Relaxed crystal structures

VMoS4F (R3m), relaxed in r2SCAN+rVV10:
{"group": "R3m", "cell": {"a": 3.216, "c": 40.93}, "sites": [["V", "3a", 0, 0, 0], ["Mo", "3a", 0, 0, 0.1856], ["S", "3a", 0, 0, 0.6311], ["S", "3a", 0, 0, 0.6974], ["S", "3a", 0, 0, 0.8146], ["S", "3a", 0, 0, 0.8899], ["F", "3a", 0, 0, 0.7372]]}

VMoS4F (P-1), relaxed in r2SCAN+rVV10:
{"group": "P-1", "cell": {"a": 5.447, "b": 5.566, "c": 18.304, "alpha": 89.58, "beta": 91.46, "gamma": 119.28}, "sites": [["V", "2i", 0.1517, 0.3034, 0], ["S", "2i", 0.3094, 0.0012, 0.0556], ["S", "2i", 0.985, 0.0022, 0.1014], ["F", "2i", 0.4766, 0.5757, 0.0578], ["F", "2i", 0.9021, 0.4267, 0.0578], ["Mo", "2i", 0.3183, -0.003, 0.3347], ["V", "2i", 0.6532, 0.6639, 0.3347], ["Mo", "2i", -0.0144, 0.3283, 0.3346], ["S", "2i", 0.6448, -0.0125, 0.252], ["S", "2i", -0.0275, 0.6601, 0.2521], ["S", "2i", 0.3212, 0.3362, 0.252], ["S", "2i", 0.6617, -0.0086, 0.4172], ["S", "2i", -0.0116, 0.6645, 0.4171], ["S", "2i", 0.3359, 0.3388, 0.4171]]}

VS2F (Cmcm), relaxed in r2SCAN+rVV10:
{"group": "Cmcm", "cell": {"a": 3.426, "b": 11.84, "c": 7.097}, "sites": [["V", "4a", 0, 0, 0], ["F", "4c", 0, 0.9273, 0.25], ["S", "8f", 0, 0.6298, 0.1029]]}

VMoS4F (P1), relaxed in r2SCAN+rVV10:
{"group": "P1", "cell": {"a": 5.491, "b": 5.502, "c": 28.137, "alpha": 90.49, "beta": 89.05, "gamma": 119.92}, "sites": [["V", "1a", 0, 0, 0], ["V", "1a", 0.3272, 0.6662, 0.0716], ["V", "1a", 0.6729, 0.3339, 0.9277], ["F", "1a", 0.2652, 0.3284, 0.0377], ["F", "1a", 0.6679, 0.9391, 0.0377], ["F", "1a", 0.0574, 0.7317, 0.0376], ["F", "1a", 0.7314, 0.6672, 0.9641], ["F", "1a", 0.3361, 0.0619, 0.9641], ["F", "1a", 0.9414, 0.2715, 0.9642], ["S", "1a", 0.6481, 0.6614, 0.1317], ["S", "1a", 0.3269, -0.0031, 0.1317], ["S", "1a", -0.0086, 0.3404, 0.1317], ["V", "1a", 0.3173, 0.6663, 0.1859], ["Mo", "1a", -0.0159, -0.0003, 0.185], ["Mo", "1a", 0.6507, 0.3329, 0.1861], ["S", "1a", 0.6401, 0.6683, 0.24], ["S", "1a", 0.311, -0.0083, 0.24], ["S", "1a", -0.0123, 0.3393, 0.2401], ["S", "1a", -0.0298, -0.0001, 0.3505], ["S", "1a", 0.3029, 0.6666, 0.3505], ["S", "1a", 0.6363, 0.3332, 0.3505], ["Mo", "1a", 0.6322, 0.6672, 0.4057], ["Mo", "1a", 0.2988, 0.0001, 0.4059], ["Mo", "1a", -0.035, 0.3329, 0.4057], ["S", "1a", -0.0389, 0.0001, 0.4612], ["S", "1a", 0.2928, 0.6653, 0.461], ["S", "1a", 0.6276, 0.3349, 0.461], ["S", "1a", 1.0049, 0.3273, 0.6504], ["S", "1a", 0.6759, 0.6722, 0.6505], ["S", "1a", 0.0804, 0.9992, 0.6599], ["S", "1a", 0.6295, 0.6718, 0.5778], ["S", "1a", -0.0406, 0.3285, 0.5777], ["S", "1a", 0.5552, 0.0007, 0.568], ["S", "1a", 0.3524, 0.3255, 0.7654], ["S", "1a", 0.6956, 0.0078, 0.7653], ["S", "1a", 0.012, 0.6677, 0.7654], ["V", "1a", 0.6822, 0.3333, 0.8186], ["V", "1a", 0.0157, 0.0004, 0.8189], ["Mo", "1a", 0.3492, 0.6676, 0.818], ["S", "1a", 0.3443, 0.3318, 0.8712], ["S", "1a", 0.6799, 0.0026, 0.8713], ["S", "1a", 0.0088, 0.6671, 0.8713]]}

VMoS4F (P1), relaxed in r2SCAN+rVV10:
{"group": "P1", "cell": {"a": 5.518, "b": 5.543, "c": 41.948, "alpha": 90.39, "beta": 89.43, "gamma": 119.99}, "sites": [["V", "1a", 0, 0, 0], ["V", "1a", 0.3266, 0.6644, 0.0493], ["V", "1a", 0.656, 0.3323, 0.1], ["V", "1a", 0.6722, 0.335, 0.9501], ["F", "1a", 0.751, 0.6737, 0.9745], ["F", "1a", 0.3296, 0.0812, 0.9748], ["F", "1a", 0.9186, 0.2633, 0.9764], ["F", "1a", 0.2342, 0.3151, 0.0253], ["F", "1a", 0.6638, 0.8985, 0.0246], ["F", "1a", 0.0979, 0.7475, 0.0231], ["F", "1a", 0.4147, 0.015, 0.0723], ["F", "1a", -0.0092, 0.4154, 0.0728], ["F", "1a", 0.5727, 0.5807, 0.0737], ["S", "1a", 0.654, -0.0059, 0.1326], ["S", "1a", 0.3034, 0.3103, 0.1328], ["S", "1a", -0.0279, 0.6574, 0.1338], ["V", "1a", -0.0099, 0.0064, 0.1708], ["V", "1a", 0.3375, 0.668, 0.165], ["S", "1a", 0.3116, -0.0134, 0.199], ["S", "1a", 0.6386, 0.6461, 0.1979], ["S", "1a", -0.0341, 0.3298, 0.1973], ["S", "1a", -0.0323, -0.0124, 0.2714], ["S", "1a", 0.3006, 0.6542, 0.2714], ["S", "1a", 0.6339, 0.321, 0.2715], ["Mo", "1a", 0.2985, -0.0119, 0.3084], ["Mo", "1a", 0.632, 0.6554, 0.3083], ["Mo", "1a", -0.035, 0.3211, 0.3083], ["S", "1a", -0.0368, -0.011, 0.3453], ["S", "1a", 0.2948, 0.6541, 0.3452], ["S", "1a", 0.6296, 0.3238, 0.3452], ["S", "1a", 0.0099, 0.3201, 0.4721], ["S", "1a", 0.6878, 0.6678, 0.472], ["S", "1a", 0.0889, -0.0036, 0.4784], ["S", "1a", 0.6369, 0.6655, 0.4233], ["S", "1a", 0.959, 0.318, 0.4234], ["S", "1a", 0.5581, -0.0107, 0.417], ["S", "1a", 0.7071, -0.0035, 0.5497], ["S", "1a", 0.3751, 0.3309, 0.5498], ["S", "1a", 0.0408, 0.6622, 0.5498], ["Mo", "1a", 0.0387, -0.0029, 0.5866], ["Mo", "1a", 0.3722, 0.6639, 0.5868], ["Mo", "1a", 0.7054, 0.3302, 0.5868], ["S", "1a", 0.7032, -0.0021, 0.6237], ["S", "1a", 0.369, 0.3309, 0.6237], ["S", "1a", 0.036, 0.6649, 0.6237], ["S", "1a", 0.0316, -0.0013, 0.6975], ["S", "1a", 0.3648, 0.6652, 0.6975], ["S", "1a", 0.6981, 0.3319, 0.6975], ["Mo", "1a", 0.6955, -0.0006, 0.7344], ["Mo", "1a", 0.3623, 0.3327, 0.7344], ["Mo", "1a", 0.0288, 0.6661, 0.7344], ["S", "1a", 0.0265, -0.0001, 0.7713], ["S", "1a", 0.3598, 0.6666, 0.7713], ["S", "1a", 0.6935, 0.3332, 0.7713], ["S", "1a", 0.354, 0.006, 0.8433], ["S", "1a", 0.6856, 0.6625, 0.8432], ["S", "1a", 0.0254, 0.3315, 0.845], ["V", "1a", 0.0029, -0.0283, 0.8787], ["V", "1a", 0.3671, 0.6974, 0.8773], ["V", "1a", 0.6972, 0.3363, 0.8788], ["S", "1a", 0.6812, -0.0041, 0.914], ["S", "1a", 0.3509, 0.3402, 0.9119], ["S", "1a", 0.0269, 0.6665, 0.9141]]}

VMo2S6 (Cmcm), relaxed in r2SCAN+rVV10:
{"group": "Cmcm", "cell": {"a": 9.539, "b": 5.507, "c": 12.097}, "sites": [["V", "4c", 0, 0.1664, 0.25], ["Mo", "8g", 0.1667, 0.6663, 0.25], ["S", "8f", 0, 0.16, 0.625], ["S", "16h", 0.1632, 0.3295, 0.1248]]}

VMoS4F (P-1), relaxed in r2SCAN+rVV10:
{"group": "P-1", "cell": {"a": 6.289, "b": 5.518, "c": 29.537, "alpha": 88.86, "beta": 92.8, "gamma": 90}, "sites": [["V", "1a", 0, 0, 0], ["V", "1d", 0.5, 0, 0], ["V", "2i", 0.25, 0.5, 0], ["F", "2i", 0.0076, 0.3275, 0.0332], ["F", "2i", 0.5076, 0.3274, 0.0332], ["F", "2i", 0.2576, 0.8275, 0.0332], ["F", "2i", 0.7576, 0.8275, 0.0332], ["S", "2i", 0.0289, 0.6462, 0.1254], ["S", "2i", 0.5289, 0.6468, 0.1253], ["S", "2i", 0.2788, 0.1469, 0.1253], ["S", "2i", 0.7791, 0.1469, 0.1253], ["Mo", "2i", 0.0411, 0.3082, 0.1783], ["Mo", "2i", 0.5411, 0.3087, 0.1781], ["Mo", "2i", 0.291, 0.8084, 0.1781], ["Mo", "2i", 0.7911, 0.8084, 0.1781], ["S", "2i", 0.0532, 0.6357, 0.2311], ["S", "2i", 0.5532, 0.6364, 0.2309], ["S", "2i", 0.3038, 0.1349, 0.2309], ["S", "2i", 0.8025, 0.1349, 0.2309], ["V", "2i", 0.3414, 0.2612, 0.3977], ["V", "2i", 0.8408, 0.2617, 0.3977], ["S", "2i", 0.1056, 0.3136, 0.4599], ["S", "2i", 0.0987, 0.9766, 0.4339], ["S", "2i", 0.0769, 0.2073, 0.3359], ["S", "2i", 0.0829, 0.5457, 0.3611], ["S", "2i", 0.5987, 0.5376, 0.4342], ["S", "2i", 0.6056, 0.1943, 0.4598], ["S", "2i", 0.5827, 0.986, 0.3604], ["S", "2i", 0.5768, 0.3306, 0.3356]]}

VMoS4F (P-1), relaxed in r2SCAN+rVV10:
{"group": "P-1", "cell": {"a": 6.478, "b": 6.58, "c": 12.318, "alpha": 89.83, "beta": 88.18, "gamma": 75.3}, "sites": [["V", "2i", 0.0267, 0.3831, 0.1037], ["V", "2i", 0.0281, 0.8514, 0.1], ["Mo", "2i", 0.0178, 0.3533, 0.4131], ["Mo", "2i", 0.0221, 0.88, 0.4108], ["S", "2i", 0.2189, 0.8201, 0.9412], ["S", "2i", 0.2336, 0.3191, 0.9439], ["S", "2i", 0.243, 0.3157, 0.5624], ["S", "2i", 0.2612, 0.8154, 0.5575], ["S", "2i", 0.2773, 0.0541, 0.1618], ["S", "2i", 0.2812, 0.5523, 0.3369], ["S", "2i", 0.286, 0.5512, 0.1685], ["S", "2i", 0.29, 0.0537, 0.33], ["F", "2i", 0.0815, 0.1029, 0.7499], ["F", "2i", 0.0857, 0.6097, 0.748]]}

VMoS4F (P-1), relaxed in r2SCAN+rVV10:
{"group": "P-1", "cell": {"a": 5.561, "b": 5.586, "c": 28.196, "alpha": 88.98, "beta": 91.35, "gamma": 120.04}, "sites": [["V", "2i", 0.3326, 0.671, 1], ["V", "2i", 0.0242, 0.0001, 0.104], ["V", "2i", 0.344, 0.6653, 0.1048], ["S", "2i", 0.3361, 0.0039, 0.0512], ["S", "2i", 0.6715, 0.6609, 0.0516], ["S", "2i", 0.0046, 0.3336, 0.0523], ["F", "2i", 0.6941, 0.9487, 0.1368], ["F", "2i", 0.2903, 0.3332, 0.1406], ["F", "2i", 0.0801, 0.7271, 0.1413], ["S", "2i", 0.3639, 0.014, 0.2393], ["S", "2i", 0.696, 0.6799, 0.2393], ["S", "2i", 0.0285, 0.3463, 0.2393], ["Mo", "2i", 0.7017, 0.011, 0.2941], ["Mo", "2i", 0.3682, 0.3441, 0.2938], ["Mo", "2i", 0.0354, 0.678, 0.2938], ["S", "2i", 0.3732, 0.0091, 0.3487], ["S", "2i", 0.7069, 0.6747, 0.3486], ["S", "2i", 0.0411, 0.3435, 0.3486], ["S", "2i", 0.3162, 0.6723, 0.5364], ["S", "2i", 0.6346, 0.3227, 0.5361], ["S", "2i", 0.2383, -0.0064, 0.5454]]}

VSF (P-1), relaxed in r2SCAN+rVV10:
{"group": "P-1", "cell": {"a": 5.748, "b": 5.929, "c": 9.203, "alpha": 83.32, "beta": 103.42, "gamma": 118.53}, "sites": [["V", "2i", 0.3225, 0.6473, -0.0087], ["V", "2i", 0.1134, 0.0009, 0.297], ["V", "2i", 0.4539, 0.6768, 0.3369], ["S", "2i", 0.3732, -0.0091, 0.1393], ["S", "2i", 0.7111, 0.6507, 0.1686], ["S", "2i", 0.0711, 0.3583, 0.1663], ["F", "2i", 0.8225, 0.9794, 0.3847], ["F", "2i", 0.409, 0.3147, 0.4269], ["F", "2i", 0.2046, 0.7491, 0.4183]]}

VMoS4F (P1), relaxed in r2SCAN+rVV10:
{"group": "P1", "cell": {"a": 5.493, "b": 5.504, "c": 53.197, "alpha": 90.07, "beta": 89.51, "gamma": 119.99}, "sites": [["V", "1a", 0, 0, 0], ["V", "1a", 0.327, 0.6637, 0.0387], ["V", "1a", 0.6556, 0.3289, 0.0778], ["V", "1a", 0.6713, 0.3362, 0.9609], ["F", "1a", 0.7444, 0.6736, 0.9803], ["F", "1a", 0.3311, 0.0723, 0.9805], ["F", "1a", 0.9289, 0.2695, 0.9808], ["F", "1a", 0.2415, 0.3166, 0.02], ["F", "1a", 0.6635, 0.9108, 0.0194], ["F", "1a", 0.0856, 0.7387, 0.0187], ["F", "1a", 0.3981, 0.0044, 0.0579], ["F", "1a", -0.0039, 0.4055, 0.0582], ["F", "1a", 0.5825, 0.5929, 0.0584], ["S", "1a", 0.6514, -0.0042, 0.1076], ["S", "1a", 0.3212, 0.3298, 0.1077], ["S", "1a", -0.0142, 0.6603, 0.1076], ["V", "1a", 0.6505, 0.3273, 0.1355], ["V", "1a", 0.3168, 0.6615, 0.1352], ["Mo", "1a", -0.0172, -0.0064, 0.1359], ["S", "1a", 0.6378, -0.0089, 0.1638], ["S", "1a", 0.3216, 0.3366, 0.1635], ["S", "1a", -0.0181, 0.6516, 0.1637], ["S", "1a", 0.1099, 0.0176, 0.2228], ["S", "1a", 0.532, 0.3304, 0.2219], ["S", "1a", 0.7668, 0.3371, 0.2517], ["S", "1a", -0.1227, 0.0251, 0.2526], ["S", "1a", 0.6466, 0.0241, 0.3118], ["S", "1a", 0.3146, 0.3586, 0.3115], ["S", "1a", -0.0183, 0.6923, 0.3116], ["Mo", "1a", -0.0217, 0.0241, 0.3408], ["Mo", "1a", 0.3111, 0.6897, 0.3409], ["Mo", "1a", 0.6449, 0.3577, 0.3408], ["S", "1a", 0.641, 0.023, 0.3701], ["S", "1a", 0.3084, 0.355, 0.3701], ["S", "1a", -0.0245, 0.6902, 0.3701], ["F", "1a", 0.3114, 0.0212, 0.4385], ["S", "1a", 0.6399, 0.6865, 0.4264], ["S", "1a", -0.0251, 0.3566, 0.4264], ["V", "1a", -0.0303, 0.0205, 0.4545], ["V", "1a", 0.2853, 0.6517, 0.4545], ["V", "1a", 0.6542, 0.3894, 0.4544], ["F", "1a", 0.6282, 0.0199, 0.4704], ["S", "1a", 0.2996, 0.3546, 0.4825], ["S", "1a", -0.0353, 0.6845, 0.4825], ["S", "1a", 0.2982, 0.0177, 0.5388], ["S", "1a", 0.6307, 0.6852, 0.5388], ["S", "1a", -0.0368, 0.3502, 0.5388], ["Mo", "1a", -0.0388, 0.0166, 0.568], ["Mo", "1a", 0.294, 0.683, 0.568], ["Mo", "1a", 0.6276, 0.3502, 0.568], ["S", "1a", 0.2915, 0.0154, 0.5973], ["S", "1a", 0.6247, 0.6823, 0.5973], ["S", "1a", -0.0421, 0.3486, 0.5973], ["S", "1a", -0.0479, 0.0134, 0.6556], ["S", "1a", 0.2848, 0.6801, 0.6556], ["S", "1a", 0.6181, 0.3467, 0.6556], ["Mo", "1a", 0.2822, 0.0122, 0.6849], ["Mo", "1a", 0.6156, 0.6793, 0.6848], ["Mo", "1a", -0.0515, 0.3451, 0.6848], ["S", "1a", -0.0537, 0.0111, 0.7142], ["S", "1a", 0.278, 0.6762, 0.714], ["S", "1a", 0.6128, 0.3459, 0.714], ["S", "1a", -0.0064, 0.3356, 0.8142], ["S", "1a", 0.667, 0.6803, 0.8142], ["S", "1a", 0.0712, 0.0084, 0.8192], ["S", "1a", 0.6178, 0.6807, 0.7758], ["S", "1a", 0.9455, 0.3376, 0.7758], ["S", "1a", 0.5417, 0.0087, 0.7706], ["S", "1a", 0.6891, 0.0144, 0.875], ["S", "1a", 0.3456, 0.3316, 0.8751], ["S", "1a", 0.0051, 0.674, 0.8751], ["V", "1a", 0.6767, 0.3384, 0.9033], ["V", "1a", 0.0105, 0.0055, 0.9034], ["Mo", "1a", 0.3442, 0.6727, 0.9029], ["S", "1a", 0.676, 0.0067, 0.9311], ["S", "1a", 0.3408, 0.3364, 0.9311], ["S", "1a", 0.0055, 0.6709, 0.9311]]}

VMoS4F (P1), relaxed in r2SCAN+rVV10:
{"group": "P1", "cell": {"a": 6.178, "b": 5.461, "c": 37.143, "alpha": 90.27, "beta": 90.59, "gamma": 89.99}, "sites": [["V", "1a", 0.89, 0.01, 0.0518], ["V", "1a", 0.3804, 0.5111, 0.0534], ["V", "1a", 0.8863, 0.0089, 0.949], ["V", "1a", 0.3759, 0.5076, 0.9505], ["F", "1a", 0.8704, 0.004, -0.0004], ["F", "1a", 0.396, 0.5097, 0.0027], ["F", "1a", 0.1259, 0.2552, 0.05], ["F", "1a", 0.1257, 0.7656, 0.0504], ["F", "1a", 0.6547, 0.2522, 0.0527], ["F", "1a", 0.6533, 0.7674, 0.0529], ["F", "1a", 0.1411, 0.2625, 0.9526], ["F", "1a", 0.1406, 0.7534, 0.9519], ["F", "1a", 0.6137, 0.2648, 0.9497], ["F", "1a", 0.6104, 0.7493, 0.9494], ["S", "1a", -0.035, 0.0189, 0.1201], ["S", "1a", 0.4708, 0.0121, 0.1199], ["S", "1a", 0.2279, 0.5094, 0.12], ["S", "1a", 0.728, 0.5103, 0.1212], ["V", "1a", -0.0244, 0.3468, 0.1614], ["Mo", "1a", 0.4778, 0.3426, 0.1625], ["Mo", "1a", 0.225, 0.8472, 0.1615], ["Mo", "1a", 0.7213, 0.845, 0.1622], ["S", "1a", -0.023, 0.0245, 0.2027], ["S", "1a", 0.4748, 0.0117, 0.2046], ["S", "1a", 0.2214, 0.5122, 0.2027], ["S", "1a", 0.7358, 0.5102, 0.2035], ["S", "1a", -0.0177, 0.6889, 0.2852], ["S", "1a", 0.4822, 0.6878, 0.2851], ["S", "1a", 0.2317, 0.1896, 0.2851], ["S", "1a", 0.7325, 0.1893, 0.2851], ["Mo", "1a", -0.0152, 0.0225, 0.3274], ["Mo", "1a", 0.4847, 0.0224, 0.3271], ["Mo", "1a", 0.2349, 0.5225, 0.3275], ["Mo", "1a", 0.7348, 0.5225, 0.3275], ["S", "1a", -0.0126, 0.692, 0.37], ["S", "1a", 0.4875, 0.6932, 0.3697], ["S", "1a", 0.2382, 0.1906, 0.3696], ["S", "1a", 0.7366, 0.1907, 0.3696], ["V", "1a", 0.2458, 0.3354, 0.5027], ["V", "1a", 0.7452, 0.3361, 0.5027], ["S", "1a", -0.0011, 0.3965, 0.5523], ["S", "1a", -0.0034, 0.0523, 0.5318], ["S", "1a", -0.0075, 0.2722, 0.4534], ["S", "1a", -0.0061, 0.618, 0.4733], ["S", "1a", 0.4966, 0.6201, 0.5319], ["S", "1a", 0.4989, 0.2765, 0.5523], ["S", "1a", 0.4939, 0.0524, 0.4728], ["S", "1a", 0.4924, 0.3979, 0.4532], ["V", "1a", 0.0254, 0.8395, 0.6666], ["V", "1a", 0.5249, 0.8402, 0.6666], ["S", "1a", 0.7784, 0.9022, 0.7159], ["S", "1a", 0.7766, 0.5571, 0.6959], ["S", "1a", 0.7717, 0.779, 0.617], ["S", "1a", 0.7739, 0.1233, 0.6375], ["S", "1a", 0.2768, 0.1236, 0.6963], ["S", "1a", 0.2781, 0.7789, 0.7161], ["S", "1a", 0.2742, 0.5554, 0.6374], ["S", "1a", 0.2718, 0.8991, 0.617], ["S", "1a", 0.0313, 0.0131, 0.7994], ["S", "1a", 0.5263, 0.0015, 0.7977], ["S", "1a", 0.2748, 0.5003, 0.7996], ["S", "1a", 0.7885, 0.4978, 0.7983], ["V", "1a", 0.0331, 0.3381, 0.8409], ["Mo", "1a", 0.5366, 0.3349, 0.8401], ["Mo", "1a", 0.2826, 0.8378, 0.841], ["Mo", "1a", 0.7797, 0.8353, 0.8396], ["S", "1a", 0.0256, 0.0136, 0.8821], ["S", "1a", 0.536, 0.0066, 0.882], ["S", "1a", 0.2892, 0.5015, 0.8824], ["S", "1a", 0.793, 0.5042, 0.8814]]}

VMoS4F (C2/m), relaxed in r2SCAN+rVV10:
{"group": "C2/m", "cell": {"a": 27.523, "b": 3.162, "c": 17.773, "beta": 94.18}, "sites": [["V", "4i", 0.0433, 0, 0.1709], ["V", "4i", 0.1992, 0, 0.5192], ["V", "4i", 0.4412, 0, 0.1692], ["Mo", "4i", 0.1591, 0, 0.8279], ["Mo", "4i", 0.2411, 0, 0.1735], ["Mo", "4i", 0.358, 0, 0.827], ["S", "4i", 0.021, 0, 0.7488], ["S", "4i", 0.028, 0, 0.9128], ["S", "4i", 0.1707, 0, 0.0854], ["S", "4i", 0.1787, 0, 0.2617], ["S", "4i", 0.2211, 0, 0.739], ["S", "4i", 0.23, 0, 0.9143], ["S", "4i", 0.3712, 0, 0.0855], ["S", "4i", 0.3805, 0, 0.2575], ["S", "4i", 0.4225, 0, 0.7435], ["S", "4i", 0.4295, 0, 0.9129], ["S", "4i", 0.45, 0, 0.4434], ["S", "4i", 0.4862, 0, 0.5878], ["F", "4i", 0.1461, 0, 0.4585], ["F", "4i", 0.2729, 0, 0.5427], ["F", "4i", 0.3138, 0, 0.421]]}

V2Mo3S10 (Cmcm), relaxed in r2SCAN+rVV10:
{"group": "Cmcm", "cell": {"a": 3.174, "b": 27.573, "c": 12.179}, "sites": [["V", "4c", 0, 0.035, 0.25], ["V", "4c", 0, 0.4332, 0.25], ["Mo", "4c", 0, 0.2329, 0.25], ["Mo", "4c", 0, 0.6335, 0.25], ["Mo", "4c", 0, 0.8328, 0.25], ["S", "8f", 0, 0.0325, 0.6303], ["S", "8f", 0, 0.1663, 0.1225], ["S", "8f", 0, 0.2337, 0.623], ["S", "8f", 0, 0.3678, 0.1253], ["S", "8f", 0, 0.4345, 0.6269]]}
